Relaxed structures: amorphous Ga45Zn36In19 oxide

A learned potential made each cell by melting and quenching, and DFT then relaxed it at 0 K.

A cell of the glass, with its volume free (Ga20In8O58Zn16), relaxed in r2SCAN+rVV10:
102
Lattice="10.5605 0 0 0 10.5605 0 0 0 10.5605" pbc="T T T"
Ga 5.006 10.41 0.095
O 2.111 1.454 0.24
O 1.762 9.266 0.345
O 7.684 2.536 0.368
O 10.232 3.161 0.392
O 9.906 8.109 0.472
Ga 3.311 2.812 0.636
O 8.647 5.38 0.929
O 4.797 8.631 0.947
O 6.047 5.816 1.036
Zn 0.686 4.651 1.118
Ga 9.317 1.724 1.229
Zn 6.71 3.984 1.312
In 7.498 7.212 1.297
Ga 0.903 7.567 1.403
O 2.733 7.057 1.503
Ga 1.754 0.172 1.623
O 4.758 3.472 1.653
O 5.606 0.466 1.825
O 7.916 9.143 1.947
O 2.213 3.779 1.983
O 0.278 1.069 2.374
Ga 4.16 7.776 2.515
O 8.323 1.035 2.705
O 0.134 6.027 2.651
O 0.925 9.026 2.722
Ga 8.955 5.041 2.755
O 2.936 1.034 2.926
Ga 3.592 4.762 2.864
Zn 9.754 10 3.035
Ga 6.868 10.315 3.026
In 4.896 1.933 3.088
O 7.336 3.823 3.203
O 4.766 6.183 3.179
Zn 1.108 2.664 3.282
O 9.841 3.499 3.373
O 7.857 6.434 3.519
Ga 8.333 2.363 4.043
O 3.573 8.772 3.953
O 4.501 3.649 4.229
O 6.214 8.982 4.208
O 2.435 5.257 4.305
Ga 1.767 8.695 4.342
In 6.228 5.223 4.374
Ga 0.7 5.743 4.42
O 6.483 1.4 4.457
Zn 7.939 8.032 4.744
O 9.087 9.536 4.747
Zn 2.617 0.958 4.867
O 1.937 2.766 5.177
O 0.764 7.415 5.184
Ga 4.847 9.144 5.481
O 1.455 10.11 5.465
O 9.351 1.784 5.573
Ga 3.341 4.3 5.69
O 10.398 4.908 5.884
O 4.876 5.602 5.943
O 4.096 0.266 6.027
Zn 5.394 1.722 6.071
O 7.487 4.202 6.087
O 8.075 7.057 6.424
In 10.111 10.181 6.428
In 0.43 2.911 6.619
O 3.53 8.256 6.562
Ga 8.823 5.406 6.713
Zn 8.121 2.459 6.935
O 4.355 3.155 6.9
Zn 1.369 7.11 6.981
O 2.544 5.567 7.114
O 6.166 8.976 7.084
Zn 5.939 4.444 7.315
Ga 4.117 6.712 7.343
In 2.639 9.964 7.575
O 0.985 0.8 7.677
O 6.613 1.521 7.651
Ga 7.175 7.564 7.976
O 0.926 8.655 7.967
O 8.811 9.815 7.981
Ga 7.059 10.301 7.971
O 9.476 2.817 8.215
O 5.788 6.344 8.18
O 1.62 3.304 8.336
Zn 3.489 2.706 8.523
O 8.836 5.526 8.534
Zn 1.959 5.191 9.047
O 6.354 3.896 9.143
O 3.453 6.821 9.219
O 3.889 9.685 9.267
In 0.476 1.869 9.445
Ga 6.407 2.079 9.6
Zn 0.169 9.303 9.622
Zn 8.686 3.96 9.74
O 7.615 7.915 9.74
O 6.698 0.084 9.806
O 3.438 4.17 9.921
In 5.023 5.494 9.946
Zn 9.569 6.596 9.886
O 4.597 1.707 9.995
O 0.847 6.039 10.364
Ga 3.272 8.235 10.385
O 9.77 0.397 10.464
Zn 8.285 9.643 10.555

A cell of the glass, with its volume free (Ga19In9O57Zn15), relaxed in r2SCAN+rVV10:
100
Lattice="10.6994 0 0 0 10.6994 0 0 0 10.6994" pbc="T T T"
In 10.152 0.363 0.471
O 5.406 6.068 0.553
O 9.192 3.706 0.674
O 6.226 8.822 0.658
Ga 3.056 4.499 0.997
Ga 10.543 4.903 1.078
O 2.79 7.884 1.132
O 1.405 3.715 1.184
Zn 6.032 4.304 1.212
Zn 4.47 1.421 1.285
O 8.346 6.594 1.309
O 4.362 3.341 1.403
In 9.633 8.176 1.632
O 0.56 6.709 1.663
In 4.75 7.678 1.822
O 0.253 9.723 1.907
Zn 2.201 9.704 1.868
O 6.244 1.152 2.062
Ga 6.52 10.04 2.096
O 2.725 0.914 2.232
O 10.39 1.62 2.213
Ga 1.436 2.295 2.403
Zn 8.887 3.087 2.513
O 3.16 5.565 2.62
O 7.16 4.213 2.756
O 8.219 9.592 2.761
O 10.11 4.53 2.934
Ga 7.609 5.979 2.917
Ga 1.93 7.013 2.899
O 4.97 9.478 2.958
O 6.025 6.869 3.326
Zn 9.431 0.428 3.443
Zn 6.368 2.436 3.549
O 2.406 8.64 3.587
Zn 3.956 0.182 3.816
O 8.929 6.793 3.947
O 1.871 3.168 4.042
O 8.285 1.984 4.054
Ga 3.383 4.38 4.096
O 4.75 3.213 4.278
Zn 8.529 8.545 4.448
Ga 10.201 5.496 4.454
O 1.091 6.396 4.522
O 10.111 9.876 4.784
Zn 1.278 9.443 4.913
O 2.399 0.402 5.059
In 5.276 7.085 5.226
O 5.22 0.701 5.302
O 3.643 5.774 5.39
Ga 1.739 2.06 5.582
In 8.684 2.905 5.937
O 9.747 4.701 6.023
Ga 2.115 6.665 6.052
O 7.943 9.117 6.142
O 0.002 1.726 6.182
O 4.936 8.792 6.204
In 5.017 2.53 6.274
O 6.748 3.713 6.277
Zn 3.576 10.108 6.35
Zn 6.31 10.207 6.31
O 6.874 6.535 6.42
O 2.043 8.441 6.443
Ga 9.352 10.441 6.37
O 2.952 2.967 6.67
O 8.152 1.067 6.804
Ga 6.768 5.065 7.588
O 1.521 5.833 7.551
Ga 7.424 7.915 7.63
O 10.3 10.146 7.898
O 2.75 0.001 7.972
O 5.661 1.653 8.142
In 10.165 5.383 8.101
O 9.222 7.375 8.05
In 0.06 1.483 8.326
Zn 2.504 8.752 8.325
In 2.361 4.121 8.378
O 8.317 4.325 8.416
O 4.994 4.675 8.405
O 6.716 9.568 8.379
O 0.396 3.474 8.544
Zn 7.359 0.705 8.586
O 6.638 6.689 8.933
Ga 10.105 8.67 9.002
O 4.075 7.935 9.11
Ga 5.155 2.959 9.304
Ga 4.734 6.279 9.483
Ga 2.886 0.861 9.56
O 8.905 1.433 9.628
O 3.347 2.698 9.595
O 1.114 8.384 9.594
Zn 5.236 9.422 9.67
Ga 8.332 3.225 9.896
O 1.101 0.92 10.069
O 2.914 5.538 10.136
O 0.098 5.804 10.118
O 6.563 3.168 10.424
O 9.183 9.232 10.517
O 4.196 0.107 10.58
Ga 1.583 6.927 10.594
Zn 7.181 7.211 10.672

A cell of the glass, with its volume free (Ga20In8O58Zn16), relaxed in r2SCAN+rVV10:
102
Lattice="10.8069 0 0 0 10.8069 0 0 0 10.8069" pbc="T T T"
O 9.339 9.62 0.524
Zn 7.531 8.491 0.575
In 0.816 2.116 0.658
O 10.62 6.804 0.732
O 1.597 0.129 0.872
O 7.872 4.816 1.119
O 2.986 7.991 1.102
In 8.649 0.6 1.205
O 3.557 5.411 1.177
Zn 0.374 9.388 1.223
Zn 3.251 9.862 1.225
Ga 3.357 3.639 1.456
O 7.354 2.181 1.609
O 6.773 9.942 1.629
In 5.637 0.98 1.872
O 10.055 1.932 1.965
O 4.762 2.927 2.334
O 1.761 3.292 2.29
O 7.866 7.531 2.309
Zn 6.778 5.795 2.356
Ga 3.552 6.828 2.413
In 8.761 3.505 2.616
In 9.889 7.044 2.717
O 4.068 10.737 2.685
O 0.496 8.597 3.005
O 10.152 5.033 3.097
O 5.222 6.492 3.087
Ga 1.104 4.572 3.429
O 2.015 6.201 3.414
Ga 7.533 9.081 3.368
O 8.684 10.573 3.376
O 7.044 4.418 3.833
Ga 5.739 3.115 3.881
O 3.541 8.253 4.046
O 6.383 1.362 4.085
Ga 4.419 9.892 4.248
Ga 1.776 7.788 4.396
Zn 10.398 9.764 4.464
O 8.901 2.721 4.632
O 9.05 8.21 4.576
O 6.115 9.051 4.633
Ga 8.244 0.946 4.789
Zn 5.207 7.238 4.844
Zn 10.733 2.298 5.223
O 1.048 3.912 5.152
O 4.762 3.099 5.465
O 1.244 9.172 5.452
O 10.052 0.477 5.597
Zn 8.09 4.289 5.593
O 4.162 0.016 5.809
O 9.355 5.655 5.965
Zn 5.612 1.386 6.214
Ga 9.025 7.417 6.249
O 7.377 0.38 6.348
O 4.621 6.289 6.349
O 1.661 6.655 6.279
O 1.412 1.634 6.469
Zn 0.287 5.277 6.479
Ga 5.097 4.51 6.571
Zn 2.147 3.349 6.748
Zn 6.759 9.411 6.75
Ga 2.753 0.454 6.867
O 6.83 4.638 7.018
O 7.4 7.653 7.058
Ga 1.273 8.447 7.16
O 9.476 2.301 7.454
Ga 3.096 6.303 7.482
Ga 10.715 0.754 7.55
O 3.505 4.362 7.638
O 10.331 7.898 7.55
O 3.058 8.148 7.843
O 1.459 10.249 7.807
O 0.651 4.112 8.029
Ga 8.032 1.184 8.105
O 6.264 1.806 8.139
O 3.642 1.409 8.204
O 9.232 10.525 8.262
O 5.717 9.819 8.377
In 7.019 6.13 8.546
Ga 9.772 3.328 8.993
Ga 4.392 8.686 8.996
Ga 5.091 0.602 9.123
Zn 4.215 3.068 9.175
O 8.498 4.699 9.257
In 9.633 8.804 9.337
O 0.636 1.277 9.407
O 2.4 6.031 9.412
O 5.292 7.16 9.421
Ga 1.526 4.417 9.637
O 5.541 4.434 9.68
Ga 1.725 10.577 9.734
O 8.531 1.936 9.902
O 8.151 7.412 9.936
O 0.846 8.91 10.025
O 3.619 10.096 10.002
Zn 4.334 5.836 10.341
O 2.704 3.191 10.514
In 7.022 3.262 10.542
O 10.781 3.909 10.55
O 5.329 1.605 10.658
Zn 9.258 5.711 10.764
Zn 1.566 7.227 10.789

A cell of the glass, with its volume free (Ga20In8O58Zn16), relaxed in r2SCAN+rVV10:
102
Lattice="10.7822 0 0 0 10.7822 0 0 0 10.7822" pbc="T T T"
O 2.126 0.271 0.065
O 5.712 1.768 0.148
O 8.994 8.317 0.326
Ga 0.529 1.084 0.419
O 0.032 5.192 0.362
Ga 3.941 0.695 0.562
O 8.532 2.762 0.551
Ga 7.382 7.493 0.624
O 7.376 10.565 0.693
Ga 9.156 9.986 1.111
Zn 7.651 4.681 1.418
O 0.884 2.596 1.54
O 2.548 4.707 1.548
O 5.836 4.181 1.571
O 3.707 2.218 1.655
Ga 4.308 5.242 1.803
Zn 3.468 8.339 1.828
O 10.335 0.429 1.926
O 4.179 10.246 1.978
Ga 10.724 5.289 2.233
Zn 5.563 2.393 2.261
In 9.64 2.48 2.435
O 7.125 7.144 2.416
O 9.08 4.48 2.61
Ga 2.358 3.15 2.707
Zn 6.914 10.541 2.735
O 4.275 6.768 2.864
O 7.16 1.696 3.01
O 8.722 9.533 2.961
O 2.035 8.766 3.053
O 10.548 6.879 3.168
O 0.826 4.153 3.525
Zn 8.723 7.623 3.476
O 3.957 4.127 3.715
Zn 5.781 7.844 3.721
In 2.906 10.557 3.705
Zn 10.082 10.526 3.838
O 2.514 1.811 4.141
Ga 1.136 7.653 4.142
O 6.01 9.697 4.158
O 9.792 1.712 4.357
Ga 3.913 5.764 4.648
Zn 7.82 1.984 4.785
O 2.135 6.258 4.943
O 0.905 10.501 4.89
Ga 0.99 4.824 5.214
Zn 3.835 2.867 5.321
O 8.418 7.649 5.399
O 4.963 7.102 5.463
O 3.709 9.861 5.484
In 0.802 1.736 5.576
O 0.391 8.059 5.805
Ga 5.516 10.601 5.751
O 7.346 0.494 5.995
O 7.53 3.423 6.023
O 10.146 5.132 6.048
O 1.787 3.485 6.198
O 4.206 4.646 6.312
Ga 9.783 6.967 6.408
O 4.819 1.555 6.484
Ga 1.14 9.697 6.593
Zn 7.169 8.242 6.709
Ga 4.026 8.306 6.678
Ga 9.134 3.71 6.843
O 9.818 1.958 7.042
O 5.569 9.316 7.194
O 1.805 0.733 7.326
Zn 6.394 2.494 7.343
Ga 5.491 5.55 7.31
Ga 8.563 0.347 7.376
O 7.08 6.436 7.488
O 10.304 10.208 7.498
O 2.433 8.769 7.573
Zn 2.805 4.34 7.711
O 4.34 6.871 8.045
Zn 3.526 1.29 8.08
O 7.95 9.439 8.184
O 9.658 6.962 8.295
Zn 0.24 1.172 8.445
O 6.029 4.101 8.401
O 8.944 4.231 8.579
O 7.345 1.188 8.716
Ga 8.167 5.86 8.835
O 1.707 5.203 8.937
O 3.39 2.969 9.166
In 9.723 8.964 9.189
In 6.196 9.972 9.213
O 4.267 10.74 9.489
In 2.425 9.422 9.576
Zn 0.646 6.531 9.689
O 0.453 2.456 9.81
Ga 4.572 7.097 9.848
O 0.722 8.372 9.941
O 9.889 0.132 10.211
In 5.168 3.631 10.184
Zn 9.79 3.741 10.2
O 6.083 8.139 10.243
In 1.873 3.89 10.54
Ga 7.539 1.421 10.591
O 7.677 5.832 10.6
O 4.467 5.508 10.681
O 3.32 8.021 10.766

A cell of the glass, with its volume free (Ga20In8O58Zn16), relaxed in r2SCAN+rVV10:
102
Lattice="10.7673 0 0 0 10.7673 0 0 0 10.7673" pbc="T T T"
O 8.325 4.983 0.119
O 3.678 6.946 0.149
O 6.774 7.455 0.227
O 5.388 9.724 0.407
O 8.84 0.172 0.527
O 6.205 1.687 0.581
O 3.42 1.764 0.63
Ga 1.532 2.462 0.799
O 10.548 3.204 1.026
In 8.785 6.886 0.996
O 5.204 4.673 1.112
O 2.393 4.112 1.28
Zn 2.177 9.522 1.605
Ga 7.651 1.093 1.667
Ga 6.516 8.758 1.656
In 4.748 0.726 1.843
O 10.608 6.232 1.78
Zn 4.149 6.639 1.992
Ga 9.599 9.95 1.953
O 8.332 8.636 2.135
O 0.405 9.132 2.228
O 0.959 1.412 2.26
O 8.159 2.715 2.319
In 6.7 4.092 2.424
Ga 10.036 2.404 2.628
O 6.531 10.623 2.629
Ga 3.506 3.796 2.716
O 7.86 5.883 2.776
Ga 0.838 7.387 2.807
O 2.65 7.863 2.774
O 5.499 7.794 2.935
O 3.274 10.539 2.998
O 9.308 0.649 3.066
O 4.92 2.592 3.145
Zn 9.671 5.391 3.416
O 3.807 5.422 3.526
Ga 2.072 1.035 3.647
O 10.212 3.621 4.029
Zn 3.891 8.819 4.03
O 2.545 2.82 4.073
O 0.19 6.589 4.342
In 6.568 6.51 4.376
O 6.761 4.249 4.542
Zn 6.609 10.551 4.59
Zn 9.812 0.451 4.929
O 0.957 0.457 5.009
Zn 1.044 3.74 5.007
Ga 4.696 2.392 5.096
Ga 3.367 6.005 5.227
O 5.23 9.355 5.291
O 6.361 1.582 5.421
O 8.316 10.097 5.376
Ga 7.642 2.944 5.523
O 3.681 0.915 5.682
O 8.136 6.905 5.65
O 5.072 6.365 5.844
O 2.478 7.606 5.818
O 9.099 1.919 6.105
O 1.95 5.077 6.053
Ga 0.647 6.954 6.063
Ga 8.59 8.533 6.302
Ga 2.008 1.019 6.402
O 4.316 3.641 6.431
O 10.487 8.631 6.432
O 1.361 2.677 6.903
O 7.512 3.953 7.11
In 4.624 10.149 7.062
Zn 8.436 5.728 7.218
Zn 8.267 0.254 7.302
O 10.335 6.026 7.336
Ga 2.761 3.95 7.484
In 5.533 5.095 7.48
Zn 10.343 2.327 7.568
Zn 3.063 7.47 7.718
O 2.196 10.474 7.667
O 7.618 9.192 7.755
Ga 0.561 9.54 7.84
O 10.196 0.225 8.081
O 3.49 5.628 8.253
O 4.483 8.533 8.431
O 6.982 6.249 8.455
O 1.308 7.985 8.572
O 4.68 0.682 8.653
O 7.538 1.195 8.796
Ga 7.536 3.018 8.757
Ga 10.724 6.798 9.008
O 9.409 3.056 9.116
O 3 3.273 9.241
Zn 7.488 7.999 9.205
O 5.978 3.853 9.299
In 2.798 0.816 9.515
Zn 6.168 0.361 9.843
Zn 9.85 1.001 9.903
O 0.616 5.284 9.85
O 9.399 7.685 9.864
O 0.95 1.498 10.077
In 2.699 5.214 10.246
Ga 4.11 8.627 10.229
Zn 6.469 5.545 10.376
Ga 9.94 4.262 10.48
Zn 4.75 3.046 10.562
O 2.69 9.751 10.596

A cell of the glass, with its volume free (Ga19In9O57Zn15), relaxed in r2SCAN+rVV10:
100
Lattice="10.6766 0 0 0 10.6766 0 0 0 10.6766" pbc="T T T"
O 0.687 9.904 0.104
Ga 1.664 2.052 0.18
O 3.307 1.202 0.403
In 9.852 0.605 0.504
O 2.05 3.843 0.556
In 6.697 0.861 0.798
In 8.607 4.096 0.898
O 4.125 5.661 1.076
Ga 2.775 6.925 1.185
O 3.613 8.599 1.232
O 8.504 2.043 1.464
O 6.247 7.227 1.534
O 0.567 1.704 1.729
Zn 4.107 2.76 1.666
In 8.006 8.304 1.749
Zn 0.695 8.961 1.769
Zn 3.25 10.482 1.755
O 10.007 4.929 2.182
O 1.212 7.193 2.21
O 9.576 9.668 2.157
O 6.747 9.972 2.226
O 5.657 1.767 2.442
Ga 5.537 5.703 2.41
In 1.193 3.971 2.452
O 7.199 4.641 2.549
Zn 5.101 8.382 2.676
O 1.722 10.162 2.998
O 2.732 2.198 3.092
O 4.726 4.068 3.162
Zn 9.182 1.963 3.402
O 4.321 10.017 3.444
Zn 8.748 5.651 3.506
Ga 1.124 1.189 3.551
Ga 6.395 3.265 3.617
O 2.405 5.263 3.561
Ga 6.064 0.3 3.73
O 8.473 7.546 3.693
O 4.843 6.69 3.845
O 0.218 2.937 4.027
Ga 1.387 6.695 3.982
Zn 9.738 9.313 4.109
O 7.488 1.796 4.232
O 10.242 0.519 4.55
Ga 2.833 9.731 4.551
Ga 3.985 5.176 4.688
Ga 3.562 2.093 4.75
O 1.867 8.181 4.888
O 8.776 4.453 5.047
O 6.585 9.748 5.082
O 5.122 1.264 5.203
O 2.267 0.799 5.321
O 0.391 5.848 5.35
O 6.165 3.964 5.409
Ga 10.513 4.042 5.475
O 3.228 3.637 5.599
In 7.607 8.137 5.743
O 9.636 8.566 5.909
In 6.859 2.123 6.277
Ga 10.302 0.856 6.422
Ga 7.634 4.928 6.438
O 3.633 6.005 6.428
O 6.656 6.486 6.399
O 3.571 9.497 6.372
Zn 5.364 10.188 6.498
Zn 2.721 7.655 6.593
Ga 10.374 7.041 6.655
O 10.577 2.75 6.816
O 8.537 0.84 6.885
Ga 2.564 0.273 7.269
O 9.094 5.992 7.463
Zn 5.169 6.343 7.546
O 0.765 10.555 7.492
In 3.281 3.914 7.623
O 7.661 3.512 7.676
O 1.117 7.545 7.679
O 7.2 9.036 7.798
O 5.962 0.846 7.85
O 3.359 1.783 8.072
Ga 7.661 0.096 8.275
O 1.451 4.396 8.345
Ga 10.615 3.354 8.602
O 4.893 4.681 8.644
O 3.108 9.998 8.934
Zn 6.424 3.5 9.128
In 1.186 8.971 9.1
O 5.27 7.412 9.211
Zn 8.625 6.081 9.335
Ga 4.505 0.908 9.363
Ga 6.738 8.535 9.523
O 0.255 1.873 9.679
O 9.943 4.597 9.89
O 8.184 0.235 10.012
Zn 1.252 5.349 10.004
Zn 4.059 8.721 10.034
O 1.959 7.104 10.204
O 5.625 10.029 10.154
O 5.591 2.21 10.272
O 7.208 4.974 10.262
Zn 5.387 5.777 10.32
O 8.254 7.818 10.306
